Relaxed structures: Fm-3m SrF2(111) on R-3m RbNdO2(0001)

3 cells of SrF2(111) on 4 of RbNdO2(0001), with [11-2] along [1-210]; the film is strained by +2.8% and +2.8% in the plane and −2.3% along its normal. The learned potential PET-MAD placed the film on the substrate, for up to three pairs of terminations. DFT then relaxed up to 6 Å on each side of the interface, with the rest of the substrate held and the rest of the film rigid, and the same atoms of each slab alone.

The interface (36 F, 12 Nd, 24 O, 12 Rb and 18 Sr atoms), relaxed in r2SCAN+rVV10:
102
Lattice="-7.2678 0 0 3.6339 -6.2941 0 0 0 53.76" pbc="T T F"
Rb -2.022 -3.265 7.103
Rb -3.839 -0.118 7.103
O -0.117 -4.261 8.897
O -1.933 -1.114 8.897
O -3.584 -4.165 9.091
O -5.401 -1.018 9.091
Nd 1.809 -5.245 10.044
Nd -0.008 -2.098 10.044
Nd -1.836 -5.252 10.305
Nd -3.653 -2.105 10.305
O 1.747 -3.186 11.388
O -0.07 -0.039 11.388
O 0.038 -6.269 11.482
O -1.779 -3.122 11.482
Rb -3.634 -4.196 13.453
Rb 0 -4.196 13.453
Rb -5.451 -1.049 13.453
Rb -1.817 -1.049 13.453
O -1.817 -5.245 15.519
O 1.817 -5.245 15.519
O -3.634 -2.098 15.519
O 0 -2.098 15.519
Nd -1.817 -3.147 16.713
Nd 1.817 -3.147 16.713
Nd -3.634 0 16.713
Nd 0 0 16.713
O -3.634 -4.196 17.907
O 0 -4.196 17.907
O -5.451 -1.049 17.907
O -1.817 -1.049 17.907
Rb -1.817 -5.245 19.973
Rb 1.817 -5.245 19.973
Rb -3.634 -2.098 19.973
Rb 0 -2.098 19.973
O -1.858 -3.167 22.004
O -3.671 -0.017 21.995
O -3.572 -6.251 22.084
O -5.386 -3.109 22.084
Nd 0.017 -4.183 23.125
Nd -1.802 -1.033 23.127
Nd -5.457 -1.047 23.34
Nd -3.642 -4.197 23.351
O 1.752 -5.278 24.342
O -0.053 -2.122 24.325
O -1.706 -5.178 24.496
O -3.525 -2.029 24.501
Rb 0.137 -6.181 26.21
Rb -1.631 -3.022 26.182
F -2.739 -2.163 28.834
F 0.83 -4.319 28.856
F -6.367 -0.085 28.957
Sr -5.188 -2.2 29.553
Sr -1.519 -0.08 29.606
Sr -1.552 -4.303 29.651
F -3.977 -4.264 30.39
F -0.341 -2.203 30.39
F -3.946 -0.104 30.395
F -5.182 -2.189 32.03
F -1.546 -4.292 32.072
F -1.532 -0.086 32.051
Sr -3.973 -4.28 32.842
Sr -0.324 -2.185 32.837
Sr -3.964 -0.101 32.836
F 0.881 -4.287 33.62
F -2.753 -2.189 33.62
F -6.387 -0.091 33.62
F -3.966 -4.286 35.31
F -0.332 -2.188 35.31
F -3.966 -0.09 35.31
Sr 0.881 -4.286 36.093
Sr -2.753 -2.188 36.093
Sr -6.387 -0.09 36.093
F -1.542 -4.287 36.876
F -5.176 -2.189 36.876
F -1.542 -0.091 36.876
F 0.88 -4.286 38.566
F -2.754 -2.188 38.566
F -6.388 -0.09 38.566
Sr -1.542 -4.286 39.349
Sr -5.176 -2.188 39.349
Sr -1.542 -0.09 39.349
F -3.964 -4.287 40.132
F -0.331 -2.189 40.132
F -3.965 -0.091 40.132
F -1.543 -4.286 41.822
F -5.177 -2.188 41.822
F -1.543 -0.09 41.822
Sr -3.97 -4.286 42.606
Sr -0.336 -2.188 42.606
Sr -3.97 -0.09 42.606
F 0.881 -4.285 43.396
F -2.753 -2.187 43.396
F -6.386 -0.089 43.396
F -3.963 -4.285 45.057
F -0.33 -2.187 45.057
F -3.963 -0.089 45.057
Sr 0.881 -4.287 45.843
Sr -2.753 -2.189 45.843
Sr -6.387 -0.091 45.843
F -1.539 -4.283 46.595
F -5.173 -2.185 46.595
F -1.539 -0.087 46.595

The strained slab of Fm-3m SrF2(111) alone (36 F and 18 Sr atoms), relaxed in r2SCAN+rVV10:
54
Lattice="-7.2678 0 0 3.6339 -6.2941 0 0 0 32" pbc="T T F"
F 0.888 -4.281 7.127
F -2.746 -2.183 7.125
F -6.379 -0.084 7.124
Sr -1.536 -4.279 7.879
Sr -5.17 -2.179 7.879
Sr -1.536 -0.084 7.879
F -3.957 -4.28 8.666
F -0.322 -2.181 8.665
F -3.955 -0.083 8.668
F -1.534 -4.278 10.324
F -5.168 -2.18 10.325
F -1.534 -0.083 10.325
Sr -3.956 -4.278 11.116
Sr -0.322 -2.18 11.116
Sr -3.956 -0.081 11.118
F 0.89 -4.276 11.9
F -2.744 -2.179 11.9
F -6.378 -0.08 11.9
F -3.957 -4.276 13.591
F -0.323 -2.178 13.591
F -3.957 -0.08 13.591
Sr 0.889 -4.276 14.373
Sr -2.744 -2.178 14.373
Sr -6.378 -0.08 14.373
F -1.533 -4.276 15.156
F -5.167 -2.179 15.156
F -1.533 -0.08 15.156
F 0.889 -4.276 16.847
F -2.745 -2.178 16.847
F -6.379 -0.08 16.847
Sr -1.533 -4.276 17.629
Sr -5.167 -2.178 17.629
Sr -1.533 -0.08 17.629
F -3.956 -4.276 18.413
F -0.322 -2.179 18.413
F -3.956 -0.08 18.413
F -1.534 -4.276 20.103
F -5.168 -2.178 20.103
F -1.534 -0.08 20.103
Sr -3.961 -4.276 20.887
Sr -0.327 -2.177 20.887
Sr -3.961 -0.079 20.887
F 0.89 -4.275 21.676
F -2.744 -2.177 21.676
F -6.378 -0.079 21.676
F -3.955 -4.275 23.337
F -0.321 -2.177 23.337
F -3.955 -0.079 23.337
Sr 0.89 -4.276 24.123
Sr -2.744 -2.178 24.123
Sr -6.378 -0.08 24.123
F -1.53 -4.273 24.876
F -5.164 -2.175 24.876
F -1.53 -0.077 24.876
